Relaxed structures from a DFT study of these cases:
- trichloro(cyclopentadienyl)hafnium adsorbed on a full inhibitor layer of (dimethylamino)trimethylsilane (bound by SiMe3(NMe2) → SiC5H14N* + ½ H2; 2.0 per nm²) on bare W(110)
- the reaction [C5H14NSi]* + HfCpCl3 → Cl* + [C5H14NSi]Hf(C5H5)Cl2* (HfCpCl3 = trichloro(cyclopentadienyl)hafnium) at a full inhibitor layer of (dimethylamino)trimethylsilane (bound by SiMe3(NMe2) → SiC5H14N* + ½ H2; 2.0 per nm²) on bare W(110)
- the reaction HfCpCl3 → C5H4Cl3Hf* + H* (by C-H scission; HfCpCl3 = trichloro(cyclopentadienyl)hafnium) at a full inhibitor layer of (dimethylamino)trimethylsilane (bound by SiMe3(NMe2) → SiC5H14N* + ½ H2; 2.0 per nm²) on bare W(110)
- the reaction HfCpCl3 → Hf(C5H5)Cl2* + Cl* (HfCpCl3 = trichloro(cyclopentadienyl)hafnium) at a full inhibitor layer of (dimethylamino)trimethylsilane (bound by SiMe3(NMe2) → SiC5H14N* + ½ H2; 2.0 per nm²) on bare W(110)
- trichloro(cyclopentadienyl)hafnium adsorbed on a full inhibitor layer of (dimethylamino)trimethylsilane (bound by SiMe3(NMe2) → SiC5H14N* + ½ H2; 2.0 per nm²), less one molecule per cell, on bare W(110)
- the reaction HfCpCl3 → Hf(C5H5)Cl2* + Cl* (HfCpCl3 = trichloro(cyclopentadienyl)hafnium) at a full inhibitor layer of (dimethylamino)trimethylsilane (bound by SiMe3(NMe2) → SiC5H14N* + ½ H2; 2.0 per nm²), less one molecule per cell, on bare W(110)

They can include metastable forms and reference structures, such as a clean host or a free molecule. Learned potentials proposed many of the starting structures, and made any amorphous part.

A slab (C20Cl3H47HfN3Si3W84), relaxed in r2SCAN+rVV10 with the first 42 atoms held:
161
Lattice="12.9382 0 0 -5.9863 11.47 0 0 0 30" pbc="T T F"
W 3.862 0.273 6
W 11.586 0.819 6
W 6.373 1.365 6
W 1.159 1.912 6
W 8.883 2.458 6
W 3.669 3.004 6
W -1.545 3.55 6
W 6.179 4.096 6
W 0.965 4.643 6
W 8.69 5.189 6
W 3.476 5.735 6
W -1.738 6.281 6
W 5.986 6.827 6
W 0.772 7.374 6
W 8.497 7.92 6
W 3.283 8.466 6
W -1.931 9.012 6
W 5.793 9.558 6
W 0.579 10.104 6
W -4.635 10.651 6
W 3.09 11.197 6
W 0 0 8.235
W 7.724 0.546 8.235
W 2.51 1.092 8.235
W 10.235 1.639 8.235
W 5.021 2.185 8.235
W -0.193 2.731 8.235
W 7.531 3.277 8.235
W 2.317 3.823 8.235
W 10.042 4.37 8.235
W 4.828 4.916 8.235
W -0.386 5.462 8.235
W 7.338 6.008 8.235
W 2.124 6.554 8.235
W -3.09 7.101 8.235
W 4.635 7.647 8.235
W -0.579 8.193 8.235
W 7.145 8.739 8.235
W 1.931 9.285 8.235
W -3.283 9.832 8.235
W 4.441 10.378 8.235
W -0.772 10.924 8.235
W 6.362 1.375 10.445
W 5.802 9.54 10.44
W 3.854 0.274 10.477
W 11.584 0.812 10.468
W 1.165 1.913 10.482
W 8.889 2.457 10.474
W 3.658 2.998 10.506
W -1.541 3.573 10.487
W 6.178 4.103 10.474
W 0.974 4.639 10.48
W 8.692 5.181 10.475
W 3.473 5.728 10.472
W -1.732 6.279 10.473
W 5.968 6.814 10.463
W 0.777 7.376 10.492
W 8.495 7.911 10.462
W 3.28 8.473 10.485
W -1.935 9.015 10.453
W 0.588 10.115 10.485
W -4.627 10.668 10.488
W 3.078 11.188 10.478
W 10.269 1.662 12.636
W 5.061 2.186 12.603
W -0.194 2.661 12.617
W 7.519 3.249 12.633
W 7.397 6.003 12.628
W 2.098 6.57 12.626
W -3.07 7.123 12.604
W 4.611 7.655 12.604
W -0.597 8.223 12.602
W 7.124 8.719 12.594
W -3.288 9.805 12.61
W 4.422 10.348 12.629
W -0.754 10.947 12.583
W 6.926 11.421 12.606
W 7.764 0.558 12.659
W 2.342 3.826 12.677
W 10.054 4.377 12.699
W 4.841 4.907 12.741
W -0.463 5.511 12.809
W 1.865 9.259 12.814
W 2.51 1.088 12.856
H 1.296 5.278 13.746
C 9.435 0.3 14.285
C 1.363 2.613 14.426
C 7.979 4.644 14.407
H 0.255 2.905 14.544
H 4.21 10.889 14.494
H 10.028 1.192 14.685
H 7.569 3.609 14.673
H 8.993 4.637 14.835
C -1.429 5.299 14.841
H 1.837 3.53 14.854
H -2.667 9.711 14.854
H 4.696 7.264 15.026
H 6.46 11.161 15.041
H 4.799 0.353 15.133
N 5.195 5.224 15.107
N 2.706 0.234 15.203
H -4.425 9.931 15.158
H -0.32 10.227 15.154
H 3.337 6.156 15.29
H -1.993 7.432 15.275
H 6.601 8.072 15.284
N 1.699 9.626 15.253
H 3.725 3.758 15.385
C -3.43 10.269 15.442
H 6.501 1.382 15.524
H -1.473 3.134 15.461
C 4.371 6.352 15.545
H -0.066 8.508 15.464
H 5.386 3.191 15.596
Si 6.904 5.581 15.63
C -2.067 6.388 15.561
H 2.024 7.591 15.561
Si 1.388 1.286 15.744
C -1.769 4.152 15.669
H 8.247 7.637 15.698
H 3.469 8.605 15.747
C 0.298 9.517 15.694
Si 2.397 11.235 15.725
C 3.979 0.678 15.773
H 4.019 1.761 15.799
C 4.7 4.014 15.793
C 12.751 0.309 15.901
C 7.202 7.415 15.918
C 2.407 8.534 15.95
H 11.919 0.982 16.123
C 7.175 1.051 16.31
H -3.243 10.008 16.494
H 7.796 1.907 16.596
C -2.856 5.908 16.64
H 4.451 6.53 16.631
C 10.27 4.51 16.714
H 4.116 0.288 16.79
H 0.202 9.675 16.776
H 6.872 11.101 16.755
H 4.604 4.165 16.874
Cl 1.618 5.171 16.858
H 7.002 7.659 16.969
H 2.23 8.563 17.033
H 4.366 10.327 17.022
H 6.617 0.736 17.195
C 3.51 10.974 17.216
H 9.506 6.521 17.317
H 6.986 3.776 17.419
H 9.815 3.835 17.422
C 7.012 4.865 17.375
Hf -0.623 5.541 17.396
H 9.883 0.478 17.529
C 1.764 1.862 17.481
H 2.612 2.541 17.564
H 0.9 2.367 17.919
H 7.915 5.202 17.881
H 6.171 5.24 17.967
H 1.969 0.982 18.101
H 2.957 10.562 18.064
Cl -0.673 7.644 18.447
Cl -0.836 4.134 19.264

A slab (C20Cl3H47HfN3Si3W84), relaxed in r2SCAN+rVV10 with the first 42 atoms held:
161
Lattice="12.9382 0 0 -5.9863 11.47 0 0 0 30" pbc="T T F"
W 3.862 0.273 6
W 11.586 0.819 6
W 6.373 1.365 6
W 1.159 1.912 6
W 8.883 2.458 6
W 3.669 3.004 6
W -1.545 3.55 6
W 6.179 4.096 6
W 0.965 4.643 6
W 8.69 5.189 6
W 3.476 5.735 6
W -1.738 6.281 6
W 5.986 6.827 6
W 0.772 7.374 6
W 8.497 7.92 6
W 3.283 8.466 6
W -1.931 9.012 6
W 5.793 9.558 6
W 0.579 10.104 6
W -4.635 10.651 6
W 3.09 11.197 6
W 0 0 8.235
W 7.724 0.546 8.235
W 2.51 1.092 8.235
W 10.235 1.639 8.235
W 5.021 2.185 8.235
W -0.193 2.731 8.235
W 7.531 3.277 8.235
W 2.317 3.823 8.235
W 10.042 4.37 8.235
W 4.828 4.916 8.235
W -0.386 5.462 8.235
W 7.338 6.008 8.235
W 2.124 6.554 8.235
W -3.09 7.101 8.235
W 4.635 7.647 8.235
W -0.579 8.193 8.235
W 7.145 8.739 8.235
W 1.931 9.285 8.235
W -3.283 9.832 8.235
W 4.441 10.378 8.235
W -0.772 10.924 8.235
W 5.805 9.542 10.438
W 3.863 0.266 10.462
W 11.581 0.814 10.467
W 6.361 1.37 10.455
W 1.16 1.911 10.472
W 8.888 2.452 10.469
W 3.668 3.005 10.494
W -1.545 3.576 10.487
W 6.175 4.104 10.474
W 0.973 4.637 10.479
W 8.691 5.186 10.477
W 3.465 5.732 10.473
W -1.733 6.283 10.479
W 5.971 6.812 10.467
W 0.775 7.376 10.495
W 8.497 7.911 10.477
W 3.284 8.47 10.476
W -1.936 9.014 10.465
W 0.586 10.113 10.48
W -4.63 10.658 10.48
W 3.073 11.188 10.476
W 10.265 1.66 12.638
W 5.038 2.169 12.612
W -0.2 2.659 12.622
W 7.53 3.242 12.601
W 2.115 6.565 12.635
W -3.075 7.125 12.627
W 4.626 7.631 12.599
W -0.594 8.239 12.607
W 7.129 8.721 12.6
W 4.441 10.344 12.613
W -0.779 10.95 12.613
W 6.929 11.416 12.614
W 7.768 0.544 12.671
W 2.465 1.116 12.696
W 2.322 3.826 12.674
W 10.066 4.371 12.686
W 7.372 5.99 12.653
W -3.3 9.851 12.658
W 4.827 4.909 12.756
W -0.46 5.52 12.814
W 1.885 9.259 12.788
H 1.3 5.259 13.764
C 9.465 0.277 14.294
C 1.5 2.382 14.382
C 7.882 4.615 14.419
H 0.376 2.617 14.546
H 4.32 10.923 14.462
H 7.615 3.523 14.627
H 10.017 1.174 14.724
H 1.968 3.335 14.773
H 8.889 4.684 14.84
C -1.506 5.422 14.808
H -2.991 9.809 14.821
H 5.753 2.64 14.929
N 5.079 4.646 15.116
H -2.259 7.535 15.096
N 1.901 9.427 15.148
H 4.003 2.834 15.181
H 2.409 7.404 15.258
H 5.901 7.69 15.285
H 3.793 8.507 15.346
H 6.466 11.294 15.29
C -2.29 6.492 15.413
H 0.217 8.183 15.378
H -0.154 9.917 15.351
H 4.581 0.157 15.532
C 4.984 3.216 15.465
H 3.05 4.988 15.508
H -4.666 9.871 15.495
H -1.37 3.317 15.574
H 6.395 0.878 15.709
C -1.797 4.303 15.686
Si 6.672 5.324 15.665
H 4.082 6.389 15.741
C 2.766 8.348 15.673
C 0.554 9.173 15.711
C -3.621 10.049 15.734
Si 2.511 11.043 15.721
H 7.561 7.612 15.802
Si 1.514 1.232 15.948
C 4.016 5.318 15.879
C 6.576 7.17 15.968
C -0.189 0.49 16.111
H 11.984 1.264 16.19
N -3.383 11.38 16.188
C 7.193 0.686 16.417
C 3.997 0.14 16.469
H 5.128 3.05 16.539
C -3.118 5.999 16.461
H -3.278 9.317 16.479
H 7.689 1.639 16.63
C 10.137 4.63 16.64
H 2.717 8.288 16.766
H 0.58 9.179 16.807
H 4.083 5.083 16.95
H 4.563 10.147 16.889
H 4.142 1.092 16.981
H 9.123 6.584 17.041
H 6.272 7.367 17.003
H 6.744 11.372 17.034
Cl 1.286 5.817 17.1
H -1.593 10.813 17.107
C 3.68 10.73 17.153
H 2.674 3.016 17.312
H 6.78 0.302 17.353
C 1.807 2.361 17.41
H 7.241 3.562 17.406
H 9.688 3.954 17.35
C 6.937 4.609 17.395
H 10.01 0.226 17.531
Hf -0.998 5.925 17.485
H 0.942 3.013 17.555
H 7.687 5.179 17.943
H 6.012 4.688 17.974
H 3.17 10.225 17.978
H 1.928 1.763 18.316
Cl -1.408 8.057 18.396
Cl -1.177 4.581 19.391

A slab (C15H42N3Si3W84), relaxed in r2SCAN+rVV10 with the first 42 atoms held:
147
Lattice="12.9382 0 0 -5.9863 11.47 0 0 0 25" pbc="T T F"
W 3.862 0.273 6
W 11.586 0.819 6
W 6.373 1.365 6
W 1.159 1.912 6
W 8.883 2.458 6
W 3.669 3.004 6
W -1.545 3.55 6
W 6.179 4.096 6
W 0.965 4.643 6
W 8.69 5.189 6
W 3.476 5.735 6
W -1.738 6.281 6
W 5.986 6.827 6
W 0.772 7.374 6
W 8.497 7.92 6
W 3.283 8.466 6
W -1.931 9.012 6
W 5.793 9.558 6
W 0.579 10.104 6
W -4.635 10.651 6
W 3.09 11.197 6
W 0 0 8.235
W 7.724 0.546 8.235
W 2.51 1.092 8.235
W 10.235 1.639 8.235
W 5.021 2.185 8.235
W -0.193 2.731 8.235
W 7.531 3.277 8.235
W 2.317 3.823 8.235
W 10.042 4.37 8.235
W 4.828 4.916 8.235
W -0.386 5.462 8.235
W 7.338 6.008 8.235
W 2.124 6.554 8.235
W -3.09 7.101 8.235
W 4.635 7.647 8.235
W -0.579 8.193 8.235
W 7.145 8.739 8.235
W 1.931 9.285 8.235
W -3.283 9.832 8.235
W 4.441 10.378 8.235
W -0.772 10.924 8.235
W 5.802 9.545 10.438
W 3.861 0.265 10.469
W 11.58 0.816 10.474
W 6.359 1.369 10.455
W 1.165 1.912 10.475
W 8.882 2.449 10.471
W 3.671 3.011 10.497
W -1.553 3.556 10.459
W 6.181 4.107 10.48
W 0.964 4.64 10.478
W 8.692 5.19 10.472
W 3.473 5.73 10.473
W -1.731 6.281 10.472
W 5.971 6.813 10.469
W 0.783 7.39 10.484
W 8.495 7.917 10.469
W 3.285 8.471 10.48
W -1.937 9.016 10.47
W 0.583 10.108 10.488
W -4.631 10.661 10.482
W 3.072 11.185 10.478
W 10.256 1.661 12.647
W 5.052 2.171 12.613
W -0.215 2.701 12.637
W 7.537 3.235 12.613
W -0.394 5.49 12.631
W 7.394 5.999 12.644
W 2.127 6.544 12.629
W -3.062 7.132 12.633
W 4.627 7.636 12.603
W -0.606 8.212 12.629
W 7.143 8.724 12.6
W 4.436 10.343 12.62
W -0.786 10.944 12.616
W 6.932 11.436 12.615
W 7.757 0.534 12.679
W 2.46 1.119 12.708
W 2.346 3.862 12.662
W 10.052 4.395 12.652
W -3.299 9.845 12.663
W 4.854 4.906 12.797
W 1.87 9.25 12.797
C 9.448 0.244 14.303
C 1.51 2.47 14.345
C 8.097 4.628 14.368
H 0.395 2.759 14.534
H 4.329 10.917 14.467
H 7.796 3.548 14.622
H 2.007 3.449 14.68
H 9.969 1.147 14.751
H 9.129 4.694 14.799
H -3.082 9.945 14.996
H 5.819 2.747 15.154
N 5.237 4.784 15.199
N 1.769 9.389 15.184
H 2.107 7.32 15.347
H 6.342 7.85 15.298
H -0.246 10.054 15.315
H 12.415 0.029 15.391
H 4.085 3.03 15.352
H -0.033 8.295 15.355
H 3.561 8.329 15.457
H 4.546 0.329 15.625
C 5.075 3.385 15.641
Si 6.907 5.399 15.616
H 3.243 5.25 15.698
H 4.351 6.622 15.691
C 0.383 9.252 15.695
H -4.725 10.058 15.687
Si 2.488 10.98 15.718
H 6.43 0.911 15.773
C 2.519 8.25 15.754
H 7.964 7.57 15.913
C -3.675 10.234 15.904
Si 1.486 1.433 15.974
C 4.251 5.578 15.96
C 6.926 7.233 15.985
C -0.234 0.744 16.17
H 11.965 1.55 16.153
N 2.564 0.122 16.295
C 7.236 0.67 16.459
C 3.963 0.347 16.56
H 7.782 1.593 16.675
H 5.188 3.295 16.73
H -3.344 9.538 16.689
H 2.439 8.222 16.849
H 0.372 9.261 16.795
H 4.553 10.012 16.795
H 4.123 1.308 17.048
H 4.4 5.461 17.044
H 6.583 7.402 17.012
H 12.643 0.23 17.133
C 3.7 10.618 17.105
H 1.014 3.498 17.228
H -1.632 11.033 17.22
C 1.764 2.707 17.324
H 2.742 3.188 17.282
H 7.515 3.582 17.272
C 7.383 4.664 17.285
H 6.824 0.297 17.4
H 10.078 0.104 17.463
H 8.338 5.11 17.58
H 3.217 10.125 17.952
H 6.66 4.91 18.067
H 1.653 2.25 18.311

A slab (C20Cl3H47HfN3Si3W84), relaxed in r2SCAN+rVV10 with the first 42 atoms held:
161
Lattice="12.9382 0 0 -5.9863 11.47 0 0 0 30" pbc="T T F"
W 3.862 0.273 6
W 11.586 0.819 6
W 6.373 1.365 6
W 1.159 1.912 6
W 8.883 2.458 6
W 3.669 3.004 6
W -1.545 3.55 6
W 6.179 4.096 6
W 0.965 4.643 6
W 8.69 5.189 6
W 3.476 5.735 6
W -1.738 6.281 6
W 5.986 6.827 6
W 0.772 7.374 6
W 8.497 7.92 6
W 3.283 8.466 6
W -1.931 9.012 6
W 5.793 9.558 6
W 0.579 10.104 6
W -4.635 10.651 6
W 3.09 11.197 6
W 0 0 8.235
W 7.724 0.546 8.235
W 2.51 1.092 8.235
W 10.235 1.639 8.235
W 5.021 2.185 8.235
W -0.193 2.731 8.235
W 7.531 3.277 8.235
W 2.317 3.823 8.235
W 10.042 4.37 8.235
W 4.828 4.916 8.235
W -0.386 5.462 8.235
W 7.338 6.008 8.235
W 2.124 6.554 8.235
W -3.09 7.101 8.235
W 4.635 7.647 8.235
W -0.579 8.193 8.235
W 7.145 8.739 8.235
W 1.931 9.285 8.235
W -3.283 9.832 8.235
W 4.441 10.378 8.235
W -0.772 10.924 8.235
W 5.801 9.549 10.445
W 3.865 0.267 10.476
W 11.589 0.825 10.484
W 6.369 1.375 10.457
W 1.167 1.925 10.48
W 8.888 2.461 10.487
W 3.679 3 10.45
W -1.533 3.557 10.482
W 6.186 4.117 10.473
W 0.959 4.639 10.471
W 8.686 5.18 10.488
W 3.47 5.728 10.467
W -1.753 6.27 10.463
W 5.982 6.828 10.466
W 0.768 7.382 10.488
W 8.489 7.908 10.47
W 3.28 8.47 10.479
W -1.93 9.02 10.474
W 0.592 10.112 10.487
W -4.629 10.656 10.471
W 3.074 11.187 10.474
W 0.019 0.018 12.619
W 2.544 1.099 12.641
W 10.274 1.657 12.629
W 5.064 2.215 12.594
W 4.789 4.93 12.614
W 2.151 6.593 12.619
W -3.093 7.082 12.611
W 4.597 7.675 12.608
W -0.578 8.156 12.607
W 7.127 8.78 12.606
W -3.316 9.759 12.646
W 4.429 10.359 12.628
W -0.738 10.964 12.641
W 7.745 0.519 12.667
W -0.192 2.711 12.72
W 7.543 3.268 12.657
W 2.315 3.822 12.655
W 9.982 4.375 12.746
W -0.386 5.431 12.662
W 7.299 6.075 12.733
W 1.883 9.239 12.808
C 9.367 0.287 14.303
C 0.6 3.966 14.425
H 1.738 4.239 14.533
H 4.166 10.901 14.51
H 0.182 5.054 14.566
Cl -2.446 10.956 14.625
H 7.792 3.398 14.692
C 8.863 3.81 14.655
H 9.946 1.142 14.754
H 1.032 0.802 15.117
H 2.981 2.206 15.145
H 5.051 5.902 15.13
N 7.15 6.142 15.14
H 9.386 3.022 15.206
H -2.844 7.315 15.196
N 1.883 9.377 15.23
H 6.168 8.004 15.292
H 7.934 8.113 15.292
H 5.952 4.396 15.377
H 2.638 7.423 15.449
H -0.219 9.654 15.422
H 5.951 0.652 15.489
H 0.327 7.97 15.456
H 3.874 8.68 15.487
C 5.929 5.459 15.626
Si 8.635 5.299 15.743
C 7.086 7.529 15.656
Si 2.266 11.106 15.67
C 2.864 8.43 15.815
C 0.561 8.989 15.785
H -1.962 6.04 15.993
C -2.929 6.548 15.978
H 11.244 2.163 16.138
C 6.758 0.617 16.219
C 0.982 0.844 16.223
C 2.896 2.352 16.239
Si 0.366 3.523 16.227
H 7.102 1.645 16.381
H 3.25 3.353 16.481
H 1.606 0.013 16.586
H -0.041 0.701 16.557
H 3.581 1.599 16.684
N 1.499 2.161 16.712
H 10.941 3.805 16.69
H 5.815 5.584 16.712
C -1.31 2.963 16.772
H 7.077 7.543 16.756
H 0.183 5.842 16.932
H -3.067 7.069 16.933
H 2.815 8.44 16.912
H 0.578 9.013 16.886
H 1.87 5.387 16.956
H 4.324 10.619 17.05
H 6.387 0.222 17.171
C 0.867 5.034 17.211
C 3.349 11.085 17.213
H 9.513 0.653 17.515
H 7.52 3.891 17.511
C 8.248 4.705 17.499
H -1.3 2.628 17.813
H 9.159 4.332 17.975
H 7.867 5.512 18.133
H 2.872 10.583 18.059
H 0.795 4.905 18.291
Cl -2.557 10.771 18.371
H 3.098 4.323 18.533
Hf 2.193 1.312 18.64
H 5.075 2.525 18.84
C 3.113 3.514 19.244
Cl 0.088 0.581 19.429
C 4.167 2.58 19.423
C 2.098 3.215 20.187
H 1.156 3.728 20.302
C 3.807 1.715 20.482
H 4.384 0.873 20.83
C 2.529 2.095 20.948
H 1.964 1.607 21.725

A slab (C20Cl3H47HfN3Si3W84), relaxed in r2SCAN+rVV10 with the first 42 atoms held:
161
Lattice="12.9382 0 0 -5.9863 11.47 0 0 0 30" pbc="T T F"
W 3.862 0.273 6
W 11.586 0.819 6
W 6.373 1.365 6
W 1.159 1.912 6
W 8.883 2.458 6
W 3.669 3.004 6
W -1.545 3.55 6
W 6.179 4.096 6
W 0.965 4.643 6
W 8.69 5.189 6
W 3.476 5.735 6
W -1.738 6.281 6
W 5.986 6.827 6
W 0.772 7.374 6
W 8.497 7.92 6
W 3.283 8.466 6
W -1.931 9.012 6
W 5.793 9.558 6
W 0.579 10.104 6
W -4.635 10.651 6
W 3.09 11.197 6
W 0 0 8.235
W 7.724 0.546 8.235
W 2.51 1.092 8.235
W 10.235 1.639 8.235
W 5.021 2.185 8.235
W -0.193 2.731 8.235
W 7.531 3.277 8.235
W 2.317 3.823 8.235
W 10.042 4.37 8.235
W 4.828 4.916 8.235
W -0.386 5.462 8.235
W 7.338 6.008 8.235
W 2.124 6.554 8.235
W -3.09 7.101 8.235
W 4.635 7.647 8.235
W -0.579 8.193 8.235
W 7.145 8.739 8.235
W 1.931 9.285 8.235
W -3.283 9.832 8.235
W 4.441 10.378 8.235
W -0.772 10.924 8.235
W 3.679 2.999 10.45
W 5.801 9.549 10.445
W 3.865 0.266 10.476
W 11.589 0.825 10.484
W 6.369 1.374 10.457
W 1.166 1.925 10.481
W 8.889 2.461 10.487
W -1.533 3.557 10.483
W 6.187 4.117 10.472
W 0.959 4.639 10.471
W 8.686 5.18 10.489
W 3.47 5.728 10.466
W -1.753 6.27 10.463
W 5.982 6.828 10.466
W 0.769 7.382 10.489
W 8.49 7.908 10.471
W 3.281 8.47 10.479
W -1.93 9.02 10.474
W 0.593 10.112 10.487
W -4.63 10.655 10.471
W 3.074 11.187 10.474
W 0.019 0.018 12.62
W 2.542 1.099 12.64
W 10.273 1.656 12.629
W 5.064 2.215 12.594
W 4.79 4.929 12.613
W 2.151 6.593 12.619
W -3.092 7.082 12.611
W 4.598 7.673 12.609
W -0.577 8.157 12.607
W 7.128 8.779 12.606
W -3.316 9.76 12.648
W 4.43 10.359 12.628
W -0.739 10.964 12.64
W 7.746 0.518 12.668
W -0.191 2.713 12.722
W 7.544 3.267 12.657
W 2.315 3.823 12.655
W 9.982 4.375 12.746
W -0.387 5.432 12.662
W 7.3 6.074 12.735
W 1.883 9.238 12.808
C 9.371 0.284 14.303
C 0.603 3.974 14.425
H 1.74 4.25 14.531
H 4.168 10.897 14.51
H 0.184 5.061 14.566
Cl -2.442 10.96 14.626
H 7.793 3.388 14.689
C 8.865 3.8 14.654
H 9.95 1.139 14.754
H 2.986 2.222 15.114
H 5.053 5.895 15.136
N 7.151 6.131 15.144
H 1.041 0.796 15.164
H 9.388 3.01 15.203
H -2.853 7.307 15.212
N 1.882 9.378 15.231
H 6.171 7.993 15.304
H 7.937 8.1 15.305
H 5.951 4.386 15.375
H 2.634 7.423 15.447
H -0.22 9.659 15.421
H 5.95 0.648 15.497
H 0.324 7.974 15.465
H 3.871 8.679 15.489
C 5.93 5.447 15.629
Si 8.634 5.285 15.746
C 7.089 7.516 15.665
Si 2.268 11.106 15.669
C 2.861 8.429 15.816
C 0.559 8.995 15.788
H -1.962 6.018 15.976
C -2.927 6.529 15.984
H 11.282 2.125 16.124
C 6.764 0.624 16.218
C 2.92 2.394 16.206
Si 0.372 3.527 16.228
C 1.028 0.858 16.269
H 7.11 1.655 16.361
H 3.264 3.405 16.413
H 1.679 0.047 16.629
H 0.02 0.705 16.642
H 3.629 1.661 16.65
N 1.538 2.194 16.714
H 10.941 3.755 16.69
H 5.818 5.568 16.716
C -1.292 2.927 16.767
H 7.079 7.525 16.766
H -3.05 7.034 16.95
H 2.81 8.437 16.913
H 0.576 9.025 16.888
H 1.823 5.434 16.953
H 0.122 5.833 16.963
H 4.324 10.619 17.053
H 6.404 0.243 17.18
C 0.837 5.045 17.218
C 3.348 11.083 17.214
H 9.509 0.649 17.52
H 7.518 3.869 17.506
C 8.248 4.683 17.499
H -1.276 2.584 17.805
H 9.159 4.305 17.971
H 7.869 5.485 18.139
H 2.867 10.576 18.056
H 0.786 4.898 18.298
Cl -2.442 10.859 18.388
H 3.142 4.449 18.464
Hf 2.326 1.414 18.639
H 5.186 2.71 18.653
C 3.225 3.643 19.174
C 4.314 2.74 19.29
Cl 0.25 0.702 19.514
C 2.28 3.321 20.179
C 4.046 1.871 20.371
H 1.332 3.807 20.35
H 4.668 1.048 20.686
C 2.788 2.216 20.915
H 2.287 1.715 21.728

A slab (C20Cl3H47HfN3Si3W84), relaxed in r2SCAN+rVV10 with the first 42 atoms held:
161
Lattice="12.9382 0 0 -5.9863 11.47 0 0 0 30" pbc="T T F"
W 3.862 0.273 6
W 11.586 0.819 6
W 6.373 1.365 6
W 1.159 1.912 6
W 8.883 2.458 6
W 3.669 3.004 6
W -1.545 3.55 6
W 6.179 4.096 6
W 0.965 4.643 6
W 8.69 5.189 6
W 3.476 5.735 6
W -1.738 6.281 6
W 5.986 6.827 6
W 0.772 7.374 6
W 8.497 7.92 6
W 3.283 8.466 6
W -1.931 9.012 6
W 5.793 9.558 6
W 0.579 10.104 6
W -4.635 10.651 6
W 3.09 11.197 6
W 0 0 8.235
W 7.724 0.546 8.235
W 2.51 1.092 8.235
W 10.235 1.639 8.235
W 5.021 2.185 8.235
W -0.193 2.731 8.235
W 7.531 3.277 8.235
W 2.317 3.823 8.235
W 10.042 4.37 8.235
W 4.828 4.916 8.235
W -0.386 5.462 8.235
W 7.338 6.008 8.235
W 2.124 6.554 8.235
W -3.09 7.101 8.235
W 4.635 7.647 8.235
W -0.579 8.193 8.235
W 7.145 8.739 8.235
W 1.931 9.285 8.235
W -3.283 9.832 8.235
W 4.441 10.378 8.235
W -0.772 10.924 8.235
W 5.802 9.55 10.448
W 3.868 0.267 10.472
W 11.586 0.823 10.476
W 6.369 1.377 10.46
W 1.169 1.918 10.471
W 8.887 2.459 10.486
W 3.681 3 10.452
W -1.533 3.555 10.481
W 6.185 4.116 10.473
W 0.956 4.641 10.472
W 8.688 5.181 10.49
W 3.472 5.727 10.465
W -1.748 6.268 10.481
W 5.981 6.83 10.466
W 0.77 7.382 10.488
W 8.489 7.904 10.477
W 3.279 8.473 10.478
W -1.933 9.012 10.471
W 0.58 10.111 10.493
W -4.631 10.653 10.466
W 3.071 11.185 10.476
W 0.031 0.018 12.619
W 2.525 1.08 12.625
W 10.268 1.649 12.624
W 5.058 2.18 12.599
W 2.304 3.85 12.631
W 4.783 4.919 12.616
W 2.132 6.593 12.616
W -3.101 7.079 12.629
W 4.592 7.675 12.599
W -0.589 8.178 12.629
W 7.132 8.765 12.606
W -3.274 9.811 12.618
W 4.432 10.36 12.623
W -0.748 10.92 12.629
W 7.759 0.52 12.669
W -0.184 2.71 12.694
W 7.538 3.26 12.655
W 9.978 4.37 12.741
W -0.383 5.441 12.678
W 7.292 6.07 12.729
W 1.878 9.242 12.825
C 9.387 0.279 14.312
C 0.676 3.824 14.452
H 4.184 10.895 14.517
C 8.819 3.822 14.636
H 1.801 4.096 14.559
H 2.327 1.898 14.693
H 7.731 3.459 14.671
H 0.225 4.856 14.689
H 9.948 1.134 14.782
H -0.449 0.901 15.062
H 5.027 5.9 15.087
N 7.127 6.151 15.1
H -2.867 7.328 15.122
H 9.303 3.018 15.196
H 7.895 8.136 15.229
N 1.876 9.353 15.208
H 6.123 8.003 15.263
H 5.934 4.402 15.373
H 2.617 7.391 15.449
H -0.239 9.609 15.393
H 5.853 0.441 15.539
H 0.33 7.94 15.491
H 3.864 8.643 15.468
H -5.277 11.071 15.451
H 2.847 0.445 15.627
C 5.906 5.47 15.594
C 7.058 7.545 15.607
C 2.44 1.449 15.705
Si 8.613 5.317 15.738
Si 2.262 11.082 15.664
H -1.795 3.877 15.786
C 2.854 8.401 15.801
C 0.555 8.972 15.781
C 0.177 0.458 15.86
C -2.973 6.589 15.932
H -1.999 6.107 16.032
C 6.728 0.571 16.177
H 6.98 1.636 16.164
H 3.156 2.092 16.22
Si 0.442 3.148 16.227
N 1.139 1.451 16.429
H 12.421 0.115 16.643
H 11.056 2.296 16.568
C -1.372 3.258 16.579
H 5.785 5.618 16.675
H 7.078 7.577 16.705
H -3.169 7.167 16.84
H 2.808 8.422 16.896
H 0.576 9.035 16.878
H 2.47 4.365 17.051
Cl -3.583 10.01 17.057
H 4.291 10.558 17.066
H 6.486 0.295 17.208
H 0.995 5.307 17.196
C 3.327 11.05 17.212
C 1.414 4.304 17.325
H 9.517 0.611 17.52
H -1.552 3.718 17.55
H 7.484 3.936 17.511
C 8.236 4.728 17.484
H 9.148 4.324 17.929
H 7.898 5.543 18.131
H 2.836 10.563 18.059
H 4.481 0.307 18.16
H 3.373 2.735 18.409
H 1.327 4.042 18.381
Hf 1.373 0.241 18.516
C 3.806 0.618 18.94
Cl -0.58 1.568 19.062
C 3.198 1.889 19.053
Cl 7.14 9.868 19.479
C -2.681 11.271 19.977
H -2.454 10.227 20.126
C 2.329 1.861 20.168
H 1.697 2.666 20.504
C 2.39 0.57 20.737
H 1.807 0.216 21.573
